Relaxed point defects in Al2Si2O7 (C2/c)

Each is one defect in a periodic cell, named by the atoms that it adds and removes. Nearby atoms may have rearranged, and its site needn't be the most stable one. Unless it was free, the lattice is the bulk crystal's, which may come from another functional.

One interstitial Al atom (Al17O56Si16, charge +3), loosely relaxed in r2SCAN:
89
Lattice="-0.0106 -3.828 -8.7464 -6.9103 -7.656 0.0002 -10.3654 3.828 0.0003" pbc="T T T"
Al -4.774 -7.079 -8.582
Al -11.632 -7.034 -8.615
Al -1.3 -3.258 -8.46
O -12.759 -8.149 -7.959
O -13.428 -3.048 -7.956
O -9.959 -6.861 -7.922
O -5.77 -8.27 -7.801
O -2.496 -4.3 -7.769
O -6.434 -3.08 -7.793
O -16.906 -7.011 -7.747
O -8.954 -4.365 -7.675
O -12.323 -5.553 -7.592
O -5.47 -5.603 -7.604
O -8.809 -9.356 -7.522
O -8.876 -1.749 -7.42
Si -5.716 -1.779 -7.062
Si -2.467 -5.676 -6.982
Si -16.174 -5.78 -6.926
Si -9.23 -5.816 -6.912
O -7.773 -6.42 -6.577
Al -7.774 -3.17 -6.584
O -11.327 -2.296 -6.596
O -4.264 -2.211 -6.558
O -14.676 -6.264 -6.534
Si -6.315 -5.838 -6.221
Si -13.177 -5.747 -6.181
Si -9.878 -1.835 -6.088
Si -2.765 -1.808 -6.126
O -6.712 -1.722 -5.736
O -3.303 -5.564 -5.559
O -6.682 -9.412 -5.523
O -10.087 -5.558 -5.55
O -6.573 -4.367 -5.494
O -13.183 -4.382 -5.36
O -9.101 -3.108 -5.374
O -9.646 -8.124 -5.28
O -12.453 -6.959 -5.321
O -5.6 -6.879 -5.195
O -2.199 -3.049 -5.183
O -9.825 -0.579 -5.138
Al -10.801 -7.041 -4.553
Al -14.25 -3.28 -4.565
Al -10.873 0.638 -4.527
Al -6.479 -0.614 -4.298
Al -6.443 -8.257 -4.151
Al -9.814 -4.351 -4.189
Al -3.075 -4.386 -4.194
Al -6.428 -3.807 -3.765
O -4.5 -3.337 -3.569
O -15.129 -4.571 -3.496
O -8.168 -4.619 -3.452
O -4.756 -0.749 -3.527
O -10.789 -3.133 -3.404
O -11.783 -0.629 -3.386
O -7.478 0.515 -3.407
O -7.552 -7.211 -3.317
O -10.6 -5.835 -3.205
O -7.049 -2.172 -3.246
O -14.053 -2.066 -3.207
O -10.566 1.738 -3.136
Si -14.444 -5.768 -2.589
Si -4.188 -1.975 -2.611
Si -10.987 -1.818 -2.577
Si -7.618 -5.852 -2.538
O -6.053 -5.148 -2.432
O -12.983 -5.214 -2.153
O -2.619 -1.922 -2.164
O -9.464 -1.267 -2.001
Si -7.903 -1.979 -1.856
Si -11.472 -5.714 -1.796
Si -4.556 -5.729 -1.823
Si -11.41 1.85 -1.738
O -5.056 -2.094 -1.223
O -11.841 -2.006 -1.191
O -8.521 1.701 -1.227
O -8.352 -5.925 -1.102
O -3.841 -4.514 -0.972
O -7.989 -3.315 -1.027
O -15.154 -3.22 -1.002
O -7.357 -0.733 -0.962
O -4.588 0.556 -1.006
O -10.726 -4.535 -0.908
O -0.473 -0.774 -0.799
O -11.074 0.49 -0.802
Al -9.096 0.076 -0.653
Al -9.06 -4.409 -0.186
Al -12.523 -0.543 -0.187
Al -5.711 -0.51 -0.206
Al -9.092 3.183 -0.117

One interstitial Al atom (Al17O56Si16, charge +1), loosely relaxed in r2SCAN:
89
Lattice="-0.0106 -3.828 -8.7464 -6.9103 -7.656 0.0002 -10.3654 3.828 0.0003" pbc="T T T"
Al -11.644 -7.065 -8.501
Al -4.554 -7.023 -8.496
Al -1.263 -3.303 -8.535
Al -8.212 -3.235 -8.524
O -5.892 -8.261 -8.045
O -9.901 -6.877 -7.923
O -16.869 -6.904 -7.829
O -6.54 -3.132 -7.844
O -8.917 -9.477 -7.664
O -12.609 -8.279 -7.732
O -9.196 -4.391 -7.717
O -2.298 -4.423 -7.741
O -13.313 -3.125 -7.744
O -5.351 -5.6 -7.554
O -12.252 -5.603 -7.51
O -8.834 -1.7 -7.544
Si -9.212 -5.757 -6.914
Si -16.17 -5.711 -6.938
Si -5.773 -1.993 -6.933
Si -12.637 -1.917 -6.86
O -4.328 -2.692 -6.667
O -7.712 -6.314 -6.557
O -14.642 -6.019 -6.563
O -11.142 -2.386 -6.498
Si -2.907 -2.03 -6.254
Si -6.211 -5.8 -6.153
Si -13.089 -5.725 -6.083
Si -9.664 -1.852 -6.117
O -6.682 -9.333 -5.564
O -10.059 -8.276 -5.638
O -10.079 -5.595 -5.537
O -3.134 -5.584 -5.472
O -6.578 -1.822 -5.499
O -5.427 -7.047 -5.41
O -6.286 -4.49 -5.268
O -13.029 -4.365 -5.256
O -2.12 -3.084 -5.261
O -9.722 -0.493 -5.282
O -12.458 -6.949 -5.21
O -8.993 -3.062 -5.23
Al -7.335 -3.314 -4.552
Al -10.819 0.653 -4.552
Al -14.164 -3.265 -4.514
Al -10.605 -7.12 -4.438
Al -10.052 -4.326 -4.233
Al -6.343 -0.585 -4.168
Al -6.329 -8.186 -4.141
Al -3.003 -4.379 -4.129
O -9.035 -7.273 -3.532
O -15.028 -4.637 -3.531
O -8.344 -4.627 -3.491
O -11.038 -3.106 -3.494
O -4.136 -3.265 -3.436
O -4.703 -0.719 -3.393
O -11.685 -0.589 -3.374
O -7.437 0.476 -3.302
O -6.619 -6.735 -3.173
O -10.88 -5.688 -3.249
O -7.076 -2.155 -3.161
O -14.1 -2.024 -3.156
O -10.596 1.865 -3.191
Si -8.087 -6.17 -2.948
Si -14.438 -5.788 -2.537
Si -4.07 -1.958 -2.534
Si -10.991 -1.844 -2.548
O -9.45 -1.519 -2.113
O -13.049 -5.206 -1.961
O -2.585 -1.693 -1.971
Si -11.533 -5.694 -1.769
Si -7.93 -1.891 -1.797
Si -4.535 -5.626 -1.718
Si -11.383 1.864 -1.722
O -8.12 -5.819 -1.204
O -8.462 1.745 -1.17
O -4.975 -2.115 -1.142
O -11.799 -2.049 -1.128
Al -6.599 -4.667 -1.042
O -10.747 -4.513 -0.917
O -7.847 -3.353 -0.946
O -14.901 -3.191 -0.902
O -0.385 -0.684 -0.887
O -4.523 0.589 -0.949
O -7.278 -0.753 -0.844
O -14.023 -0.656 -0.829
O -11.221 0.553 -0.828
Al -15.951 -4.382 -0.203
Al -9.173 -4.371 -0.156
Al -5.591 -0.553 -0.159
Al -12.368 -0.556 -0.112

One interstitial Al atom (Al17O56Si16, charge -1), loosely relaxed in r2SCAN:
89
Lattice="-0.0106 -3.828 -8.7464 -6.9103 -7.656 0.0002 -10.3654 3.828 0.0003" pbc="T T T"
Al -11.798 -7.11 -8.658
Al -8.29 -3.348 -8.637
Al -4.824 -7.109 -8.471
Al -1.3 -3.309 -8.522
O -12.946 -8.218 -7.95
O -6.615 -3.142 -7.976
O -16.885 -6.964 -7.901
O -10.175 -6.988 -7.946
O -9.285 -4.553 -7.927
O -13.495 -3.128 -7.844
O -2.339 -4.4 -7.679
O -6.012 -8.222 -7.602
O -12.394 -5.622 -7.602
O -8.954 -1.839 -7.611
O -5.42 -5.53 -7.516
O -8.808 -9.194 -7.398
Si -9.094 -5.906 -7.063
Si -5.902 -1.922 -7.142
O -4.36 -2.411 -6.992
Si -16.155 -5.905 -6.917
Si -12.761 -1.983 -6.925
O -14.668 -6.33 -6.58
O -11.28 -2.541 -6.589
Al -7.685 -7.838 -6.543
Si -13.151 -5.837 -6.155
Si -9.815 -1.959 -6.184
Si -3.136 -1.739 -6.099
Si -5.915 -5.361 -5.939
O -7.419 -4.799 -5.937
O -6.628 -1.865 -5.656
O -6.742 -9.447 -5.609
O -10.009 -5.705 -5.643
O -3.27 -5.724 -5.541
O -9.972 -0.533 -5.471
O -12.409 -7.036 -5.327
O -5.728 -6.886 -5.299
O -13.299 -4.493 -5.32
O -2.424 -3.028 -5.265
O -9.097 -3.059 -5.219
O -8.384 -7.791 -4.894
O -5.302 -4.223 -4.938
Al -10.512 -7.307 -4.75
Al -7.311 -3.405 -4.714
Al -11.094 0.522 -4.596
Al -14.392 -3.365 -4.539
Al -9.908 -4.499 -4.251
Al -3.437 -4.38 -4.277
Al -6.389 -0.671 -4.254
Al -6.78 -8.177 -4.073
O -15.314 -4.679 -3.593
O -11.882 -0.823 -3.617
O -8.223 -4.617 -3.474
O -11.02 -3.368 -3.458
O -4.726 -0.852 -3.531
O -7.516 0.469 -3.528
O -10.602 -6.004 -3.308
O -7.168 -2.148 -3.305
O -14.309 -2.093 -3.211
O -10.802 1.724 -3.212
O -3.813 -3.302 -2.991
O -7.034 -6.983 -2.878
Si -14.531 -5.824 -2.71
Si -11.111 -1.956 -2.713
Si -7.503 -5.583 -2.368
O -13.038 -5.276 -2.358
Si -4.07 -1.866 -2.432
O -9.596 -1.415 -2.369
Si -11.543 -5.799 -1.964
Si -8.105 -1.936 -1.95
O -2.638 -1.223 -2.001
O -6.103 -4.909 -1.873
Si -1.195 -1.923 -1.753
Si -4.678 -5.709 -1.749
O -11.95 -2.09 -1.271
O -8.447 1.684 -1.263
O -8.224 -3.282 -1.093
O -5.005 -2.087 -1.085
O -4.715 0.51 -1.116
O -8.484 -5.875 -1.046
O -10.899 -4.631 -0.985
O -15.047 -3.296 -1.025
O -7.371 -0.789 -1.011
O -11.59 0.524 -0.986
O -0.442 -0.825 -0.797
O -3.957 -4.657 -0.697
Al -9.104 3.163 -0.255
Al -9.278 -4.38 -0.237
Al -12.606 -0.624 -0.201
Al -5.722 -0.599 -0.238

One interstitial Al atom (Al17O56Si16, atomic moments summing to 0.4 μB), loosely relaxed in r2SCAN:
89
Lattice="-0.0106 -3.828 -8.7464 -6.9103 -7.656 0.0002 -10.3654 3.828 0.0003" pbc="T T T"
Al -8.136 -10.935 -8.563
Al -11.651 -7.071 -8.498
Al -4.582 -7.038 -8.516
Al -8.202 -3.249 -8.523
O -5.891 -8.238 -8.043
O -9.925 -6.909 -7.892
O -16.841 -6.915 -7.833
O -2.253 -4.42 -7.756
O -6.535 -3.131 -7.837
O -8.916 -9.487 -7.662
O -12.576 -8.295 -7.699
O -9.185 -4.418 -7.73
O -13.331 -3.112 -7.745
O -5.374 -5.597 -7.554
O -12.265 -5.603 -7.504
O -8.834 -1.726 -7.535
Si -16.172 -5.68 -6.972
Si -9.221 -5.781 -6.918
Si -5.759 -2.012 -6.913
Si -12.641 -1.908 -6.865
O -4.317 -2.731 -6.663
O -7.728 -6.335 -6.532
O -14.656 -6.014 -6.548
O -11.151 -2.401 -6.488
Si -2.902 -2.047 -6.257
Si -6.224 -5.807 -6.153
Si -13.107 -5.722 -6.08
Si -9.669 -1.863 -6.113
O -6.684 -9.334 -5.579
O -10.081 -8.301 -5.626
O -10.102 -5.602 -5.55
O -3.133 -5.576 -5.467
O -6.564 -1.843 -5.483
O -5.423 -7.044 -5.411
O -6.306 -4.494 -5.274
O -2.111 -3.097 -5.267
O -9.729 -0.503 -5.281
O -12.478 -6.951 -5.215
O -13.032 -4.366 -5.244
O -8.993 -3.07 -5.235
Al -10.818 0.654 -4.56
Al -10.641 -7.12 -4.451
Al -14.166 -3.261 -4.501
Al -7.341 -3.338 -4.497
Al -10.082 -4.323 -4.253
Al -6.339 -8.183 -4.16
Al -6.366 -0.591 -4.161
Al -3.007 -4.395 -4.095
O -9.074 -7.273 -3.53
O -15.046 -4.621 -3.515
O -8.406 -4.645 -3.525
O -11.027 -3.085 -3.486
O -4.107 -3.235 -3.445
O -4.719 -0.709 -3.386
O -11.689 -0.576 -3.363
O -10.911 -5.682 -3.267
O -7.454 0.502 -3.33
O -6.648 -6.73 -3.214
O -7.143 -2.092 -3.174
O -10.58 1.859 -3.195
O -14.065 -2.059 -3.121
Si -8.114 -6.171 -2.952
Si -14.45 -5.783 -2.534
Si -4.047 -1.937 -2.534
Si -10.987 -1.824 -2.537
O -9.467 -1.43 -2.119
O -13.056 -5.221 -1.962
O -2.553 -1.671 -1.993
Si -11.536 -5.687 -1.773
Si -7.967 -1.877 -1.781
Si -11.36 1.876 -1.721
Si -14.862 -1.93 -1.621
Al -6.536 -4.569 -1.307
O -8.162 -5.816 -1.234
O -8.471 1.723 -1.171
O -11.781 -2.039 -1.115
O -4.901 -2.04 -1.12
O -10.753 -4.507 -0.924
O -7.955 -3.302 -0.928
O -7.265 -0.734 -0.86
O -0.337 -0.674 -0.905
O -4.515 0.611 -0.938
O -14.672 -3.323 -0.794
O -14.015 -0.672 -0.815
O -11.227 0.57 -0.813
Al -15.908 -4.383 -0.178
Al -9.161 -4.386 -0.166
Al -5.578 -0.547 -0.159
Al -12.375 -0.548 -0.102

One interstitial Al atom (Al17O56Si16, charge +2, atomic moments summing to 0.5 μB), loosely relaxed in r2SCAN:
89
Lattice="-0.0106 -3.828 -8.7464 -6.9103 -7.656 0.0002 -10.3654 3.828 0.0003" pbc="T T T"
Al -4.764 -7.072 -8.571
Al -11.601 -7.028 -8.573
Al -1.284 -3.261 -8.448
O -12.787 -8.123 -7.961
O -9.495 -4.483 -7.956
O -5.75 -8.311 -7.855
O -13.421 -3.05 -7.948
O -16.883 -7.035 -7.752
O -9.973 -6.974 -7.794
O -2.488 -4.311 -7.783
O -6.388 -3.064 -7.764
O -12.337 -5.551 -7.593
O -5.48 -5.608 -7.6
O -8.778 -9.38 -7.49
O -8.853 -1.795 -7.45
Si -5.718 -1.743 -7.054
Si -9.205 -5.732 -6.955
Si -2.453 -5.679 -6.982
Si -16.161 -5.792 -6.941
O -7.786 -6.517 -6.609
O -11.313 -2.295 -6.606
O -14.671 -6.266 -6.515
Al -7.671 -3.286 -6.477
O -4.249 -2.12 -6.549
Si -6.377 -5.797 -6.225
Si -13.17 -5.741 -6.18
Si -9.843 -1.859 -6.123
Si -2.742 -1.791 -6.096
O -6.705 -1.722 -5.717
O -6.684 -9.424 -5.55
O -3.293 -5.57 -5.563
O -10.052 -5.574 -5.534
O -13.19 -4.379 -5.354
O -9.086 -3.104 -5.357
O -12.437 -6.954 -5.327
O -6.357 -4.38 -5.349
O -9.595 -8.173 -5.156
O -5.621 -6.901 -5.249
O -2.199 -3.08 -5.201
O -9.815 -0.586 -5.182
Al -10.772 -7.03 -4.562
Al -14.283 -3.27 -4.593
Al -10.868 0.618 -4.554
Al -6.471 -0.609 -4.294
Al -6.458 -8.24 -4.198
Al -9.787 -4.365 -4.192
Al -3.08 -4.389 -4.196
Al -6.365 -3.801 -3.669
O -15.144 -4.565 -3.52
O -4.458 -3.312 -3.521
O -4.777 -0.725 -3.522
O -8.141 -4.608 -3.427
O -10.793 -3.17 -3.397
O -11.783 -0.657 -3.413
O -7.483 0.522 -3.426
O -7.506 -7.19 -3.286
O -10.585 -5.843 -3.189
O -7.029 -2.164 -3.209
O -14.084 -2.063 -3.216
O -10.597 1.761 -3.187
Si -14.451 -5.756 -2.615
Si -4.19 -1.928 -2.596
Si -10.984 -1.839 -2.595
Si -7.606 -5.837 -2.502
O -6.045 -5.127 -2.343
O -12.987 -5.216 -2.173
O -2.633 -1.794 -2.176
O -9.46 -1.239 -2.107
Si -11.478 -5.718 -1.794
Si -4.535 -5.732 -1.797
Si -7.928 -1.96 -1.845
Si -1.064 -1.915 -1.785
O -8.543 1.704 -1.271
O -5.058 -2.088 -1.212
O -11.792 -2.009 -1.178
O -8.355 -5.914 -1.075
O -3.802 -4.511 -0.976
O -8.061 -3.293 -1.018
O -15.117 -3.234 -0.99
O -4.623 0.543 -1.02
O -10.736 -4.557 -0.882
O -7.397 -0.717 -0.936
O -11.146 0.534 -0.903
O -0.456 -0.751 -0.817
Al -9.194 0.091 -0.734
Al -12.486 -0.534 -0.186
Al -5.744 -0.507 -0.183
Al -9.078 -4.404 -0.125
Al -9.072 3.16 -0.124
